Relaxed structures from a DFT study of Al(CH3)F2 adsorbed on Ru(0001)

They can include metastable forms and reference structures, such as a clean host or a free molecule. Learned potentials proposed many of the starting structures, and made any amorphous part.

A slab (AlCF2H3Ru64), relaxed in rev-vdW-DF2 with the first 32 atoms held:
71
Lattice="10.8425 0 0 -5.4212 9.3898 0 0 0 25" pbc="T T F"
Ru 0 1.565 6
Ru 2.711 1.565 6
Ru 5.421 1.565 6
Ru 8.132 1.565 6
Ru -1.355 3.912 6
Ru 1.355 3.912 6
Ru 4.066 3.912 6
Ru 6.777 3.912 6
Ru -2.711 6.26 6
Ru 0 6.26 6
Ru 2.711 6.26 6
Ru 5.421 6.26 6
Ru -4.066 8.607 6
Ru -1.355 8.607 6
Ru 1.355 8.607 6
Ru 4.066 8.607 6
Ru 1.355 0.783 8.138
Ru 4.066 0.783 8.138
Ru 6.777 0.783 8.138
Ru 9.487 0.783 8.138
Ru 0 3.13 8.138
Ru 2.711 3.13 8.138
Ru 5.421 3.13 8.138
Ru 8.132 3.13 8.138
Ru -1.355 5.477 8.138
Ru 1.355 5.477 8.138
Ru 4.066 5.477 8.138
Ru 6.777 5.477 8.138
Ru -2.711 7.825 8.138
Ru 0 7.825 8.138
Ru 2.711 7.825 8.138
Ru 5.421 7.825 8.138
Ru 2.722 6.255 10.25
Ru 1.364 8.606 10.249
Ru 0.009 1.561 10.272
Ru 2.713 1.559 10.276
Ru 5.428 1.564 10.27
Ru 8.136 1.561 10.275
Ru -1.346 3.907 10.265
Ru 1.36 3.906 10.272
Ru 4.075 3.904 10.27
Ru 6.787 3.911 10.276
Ru -2.703 6.258 10.265
Ru 0.008 6.257 10.266
Ru 5.426 6.255 10.275
Ru -4.057 8.604 10.272
Ru -1.353 8.601 10.273
Ru 4.068 8.601 10.287
Ru 1.392 0.802 12.327
Ru 4.068 0.776 12.331
Ru 6.762 0.776 12.327
Ru 0.017 3.144 12.328
Ru 2.711 3.129 12.332
Ru 5.427 3.128 12.331
Ru 8.127 3.146 12.325
Ru -1.353 5.476 12.332
Ru 1.366 5.488 12.33
Ru 4.056 5.46 12.327
Ru 6.79 5.461 12.325
Ru -2.688 7.825 12.328
Ru 0.017 7.825 12.33
Ru 2.676 7.799 12.344
Ru 9.481 0.813 12.359
Ru 5.447 7.798 12.36
F 9.47 0.757 14.594
F 5.401 7.815 14.594
Al 3.744 8.412 14.676
H 2.608 6.73 16.231
C 2.727 7.823 16.234
H 1.724 8.275 16.24
H 3.249 8.116 17.159

A slab (AlCF2H3Ru64), relaxed in rev-vdW-DF2 with the first 32 atoms held:
71
Lattice="10.8425 0 0 -5.4212 9.3898 0 0 0 25" pbc="T T F"
Ru 0 1.565 6
Ru 2.711 1.565 6
Ru 5.421 1.565 6
Ru 8.132 1.565 6
Ru -1.355 3.912 6
Ru 1.355 3.912 6
Ru 4.066 3.912 6
Ru 6.777 3.912 6
Ru -2.711 6.26 6
Ru 0 6.26 6
Ru 2.711 6.26 6
Ru 5.421 6.26 6
Ru -4.066 8.607 6
Ru -1.355 8.607 6
Ru 1.355 8.607 6
Ru 4.066 8.607 6
Ru 1.355 0.783 8.138
Ru 4.066 0.783 8.138
Ru 6.777 0.783 8.138
Ru 9.487 0.783 8.138
Ru 0 3.13 8.138
Ru 2.711 3.13 8.138
Ru 5.421 3.13 8.138
Ru 8.132 3.13 8.138
Ru -1.355 5.477 8.138
Ru 1.355 5.477 8.138
Ru 4.066 5.477 8.138
Ru 6.777 5.477 8.138
Ru -2.711 7.825 8.138
Ru 0 7.825 8.138
Ru 2.711 7.825 8.138
Ru 5.421 7.825 8.138
Ru -2.715 6.256 10.239
Ru 0.003 1.558 10.275
Ru 2.718 1.559 10.268
Ru 5.423 1.558 10.266
Ru 8.143 1.57 10.256
Ru -1.353 3.917 10.272
Ru 1.365 3.908 10.279
Ru 4.063 3.908 10.277
Ru 6.792 3.915 10.265
Ru 0.011 6.257 10.255
Ru 2.722 6.259 10.277
Ru 5.423 6.255 10.273
Ru -4.06 8.607 10.274
Ru -1.348 8.603 10.264
Ru 1.359 8.598 10.272
Ru 4.071 8.602 10.277
Ru 9.518 0.739 12.322
Ru 1.369 0.764 12.326
Ru 4.048 0.776 12.328
Ru 2.722 3.122 12.329
Ru 5.389 3.151 12.312
Ru -1.354 5.525 12.329
Ru 1.364 5.49 12.331
Ru 4.067 5.477 12.334
Ru 6.78 5.484 12.333
Ru -2.706 7.816 12.332
Ru -0.011 7.802 12.33
Ru 2.715 7.811 12.329
Ru 5.428 7.818 12.331
Ru 6.797 0.789 12.355
Ru 0.025 3.11 12.356
Ru 8.077 3.072 12.427
H 6.862 1.03 14.241
C 7.478 2.025 14.251
Al -1.529 4.251 14.461
F -0.169 3.188 14.679
H 8.337 1.713 14.87
H 6.816 2.661 14.862
F -2.262 4.579 15.918

A slab (AlCF2H3Ru64), relaxed in rev-vdW-DF2 with the first 32 atoms held:
71
Lattice="10.8425 0 0 -5.4212 9.3898 0 0 0 25" pbc="T T F"
Ru 0 1.565 6
Ru 2.711 1.565 6
Ru 5.421 1.565 6
Ru 8.132 1.565 6
Ru -1.355 3.912 6
Ru 1.355 3.912 6
Ru 4.066 3.912 6
Ru 6.777 3.912 6
Ru -2.711 6.26 6
Ru 0 6.26 6
Ru 2.711 6.26 6
Ru 5.421 6.26 6
Ru -4.066 8.607 6
Ru -1.355 8.607 6
Ru 1.355 8.607 6
Ru 4.066 8.607 6
Ru 1.355 0.783 8.138
Ru 4.066 0.783 8.138
Ru 6.777 0.783 8.138
Ru 9.487 0.783 8.138
Ru 0 3.13 8.138
Ru 2.711 3.13 8.138
Ru 5.421 3.13 8.138
Ru 8.132 3.13 8.138
Ru -1.355 5.477 8.138
Ru 1.355 5.477 8.138
Ru 4.066 5.477 8.138
Ru 6.777 5.477 8.138
Ru -2.711 7.825 8.138
Ru 0 7.825 8.138
Ru 2.711 7.825 8.138
Ru 5.421 7.825 8.138
Ru -1.341 3.898 10.242
Ru 0.01 1.557 10.273
Ru 2.723 1.552 10.278
Ru 5.43 1.562 10.268
Ru 8.137 1.56 10.272
Ru 1.349 3.913 10.268
Ru 4.079 3.906 10.264
Ru 6.783 3.908 10.264
Ru -2.708 6.258 10.253
Ru 0.002 6.252 10.269
Ru 2.708 6.256 10.258
Ru 5.433 6.257 10.274
Ru -4.062 8.605 10.276
Ru -1.349 8.607 10.278
Ru 1.366 8.601 10.276
Ru 4.074 8.601 10.275
Ru 1.361 0.776 12.333
Ru 4.069 0.79 12.33
Ru 6.792 0.8 12.327
Ru 9.492 0.783 12.329
Ru -0.005 3.119 12.334
Ru 2.71 3.083 12.31
Ru 5.437 3.114 12.327
Ru 8.138 3.137 12.331
Ru -1.392 5.449 12.328
Ru 6.807 5.473 12.328
Ru -2.72 7.817 12.33
Ru 5.435 7.829 12.329
Ru 2.737 7.87 12.323
Ru 1.435 5.453 12.425
Ru 4.053 5.482 12.353
Ru 0.008 7.851 12.357
C 2.646 5.434 14.247
H 3.817 5.422 14.238
Al -0.192 5.929 14.46
F 0.038 7.64 14.68
H 2.44 4.531 14.845
H 2.477 6.322 14.881
F -0.113 5.132 15.917

A slab (AlCF2H3Ru64), relaxed in rev-vdW-DF2 with the first 32 atoms held:
71
Lattice="10.8425 0 0 -5.4212 9.3898 0 0 0 25" pbc="T T F"
Ru 0 1.565 6
Ru 2.711 1.565 6
Ru 5.421 1.565 6
Ru 8.132 1.565 6
Ru -1.355 3.912 6
Ru 1.355 3.912 6
Ru 4.066 3.912 6
Ru 6.777 3.912 6
Ru -2.711 6.26 6
Ru 0 6.26 6
Ru 2.711 6.26 6
Ru 5.421 6.26 6
Ru -4.066 8.607 6
Ru -1.355 8.607 6
Ru 1.355 8.607 6
Ru 4.066 8.607 6
Ru 1.355 0.783 8.138
Ru 4.066 0.783 8.138
Ru 6.777 0.783 8.138
Ru 9.487 0.783 8.138
Ru 0 3.13 8.138
Ru 2.711 3.13 8.138
Ru 5.421 3.13 8.138
Ru 8.132 3.13 8.138
Ru -1.355 5.477 8.138
Ru 1.355 5.477 8.138
Ru 4.066 5.477 8.138
Ru 6.777 5.477 8.138
Ru -2.711 7.825 8.138
Ru 0 7.825 8.138
Ru 2.711 7.825 8.138
Ru 5.421 7.825 8.138
Ru -1.35 3.906 10.249
Ru 1.365 3.905 10.25
Ru 0.006 1.566 10.287
Ru 2.717 1.564 10.275
Ru 5.428 1.557 10.276
Ru 8.137 1.563 10.275
Ru 4.077 3.908 10.27
Ru 6.781 3.907 10.27
Ru -2.704 6.261 10.273
Ru 0.007 6.255 10.266
Ru 2.718 6.259 10.272
Ru 5.428 6.261 10.276
Ru -4.059 8.601 10.272
Ru -1.35 8.601 10.265
Ru 1.364 8.602 10.265
Ru 4.073 8.602 10.271
Ru 4.087 0.779 12.325
Ru 6.76 0.778 12.325
Ru 2.721 3.147 12.327
Ru 5.425 3.126 12.331
Ru 8.13 3.146 12.327
Ru 0.005 3.173 12.344
Ru -1.346 5.463 12.33
Ru 1.352 5.463 12.33
Ru 4.067 5.478 12.332
Ru 6.783 5.479 12.331
Ru -2.7 7.805 12.328
Ru 0.002 7.824 12.332
Ru 2.707 7.803 12.328
Ru 5.423 7.783 12.327
Ru 1.391 0.774 12.36
Ru 9.457 0.772 12.359
F 1.352 0.807 14.594
F 9.5 0.807 14.593
Al 0.005 1.941 14.675
C 0.003 3.114 16.234
H -0.892 3.752 16.244
H 0.888 3.766 16.235
H 0.012 2.511 17.157

A slab (AlCF2H3Ru64), relaxed in rev-vdW-DF2 with the first 32 atoms held:
71
Lattice="10.8425 0 0 -5.4212 9.3898 0 0 0 25" pbc="T T F"
Ru 0 1.565 6
Ru 2.711 1.565 6
Ru 5.421 1.565 6
Ru 8.132 1.565 6
Ru -1.355 3.912 6
Ru 1.355 3.912 6
Ru 4.066 3.912 6
Ru 6.777 3.912 6
Ru -2.711 6.26 6
Ru 0 6.26 6
Ru 2.711 6.26 6
Ru 5.421 6.26 6
Ru -4.066 8.607 6
Ru -1.355 8.607 6
Ru 1.355 8.607 6
Ru 4.066 8.607 6
Ru 1.355 0.783 8.138
Ru 4.066 0.783 8.138
Ru 6.777 0.783 8.138
Ru 9.487 0.783 8.138
Ru 0 3.13 8.138
Ru 2.711 3.13 8.138
Ru 5.421 3.13 8.138
Ru 8.132 3.13 8.138
Ru -1.355 5.477 8.138
Ru 1.355 5.477 8.138
Ru 4.066 5.477 8.138
Ru 6.777 5.477 8.138
Ru -2.711 7.825 8.138
Ru 0 7.825 8.138
Ru 2.711 7.825 8.138
Ru 5.421 7.825 8.138
Ru 1.366 3.92 10.24
Ru 0.005 1.556 10.254
Ru 2.717 1.56 10.264
Ru 5.426 1.561 10.268
Ru 8.137 1.56 10.277
Ru -1.344 3.907 10.272
Ru 4.077 3.907 10.273
Ru 6.783 3.911 10.274
Ru -2.697 6.25 10.257
Ru 0.009 6.247 10.266
Ru 2.72 6.26 10.271
Ru 5.429 6.257 10.277
Ru -4.062 8.608 10.272
Ru -1.351 8.61 10.265
Ru 1.366 8.611 10.278
Ru 4.073 8.6 10.276
Ru 1.348 0.804 12.328
Ru 4.074 0.803 12.328
Ru 6.772 0.773 12.328
Ru 9.501 0.77 12.33
Ru 0.047 3.104 12.326
Ru 2.704 3.128 12.329
Ru 5.405 3.13 12.326
Ru 1.368 5.471 12.331
Ru 4.064 5.474 12.33
Ru 6.731 5.466 12.322
Ru 0.042 7.847 12.312
Ru 2.717 7.826 12.334
Ru 5.417 7.829 12.328
Ru 8.107 3.118 12.36
Ru -1.367 5.553 12.427
Ru -2.709 7.803 12.354
C -1.953 6.614 14.248
H -2.528 7.635 14.237
Al -0.971 3.898 14.457
F 8.272 3.249 14.68
H -1.068 6.889 14.845
H -2.637 6.025 14.884
F -0.314 4.356 15.915
